Relaxed surfaces of Tl2Sb2SeS3 (P-1)

Miller indices refer to the conventional cell with roughly a = 12.3 Å, b = 5.9 Å, c = 5.9 Å, alpha = 91.5°, beta = 83.0°, gamma = 95.0°. A slab's termination, or an adsorbate's site, needn't be the most stable one. Unless it was free, the lattice is the bulk crystal's, which may come from another functional.

A (100) slab (6 S, 4 Sb, 2 Se and 4 Tl atoms), relaxed in r2SCAN+rVV10:
16
Lattice="5.9441 0 0 0.0731 6.012 0 0 0 23.7149" pbc="T T F"
Se 0.163 2.076 7.075
S 3.101 4.565 7.244
Sb 3.407 2.069 7.404
Sb 0.58 4.718 7.39
S 0.33 4.847 9.747
S 3.275 1.815 9.759
Tl 0.275 1.796 10.513
Tl 3.28 4.794 10.521
Tl 2.737 1.218 13.193
Tl 5.742 4.216 13.202
S 5.687 1.165 13.968
S 2.742 4.197 13.956
Sb 5.438 1.294 16.325
Sb 2.61 3.943 16.31
S 2.917 1.447 16.471
Se 5.854 3.936 16.64
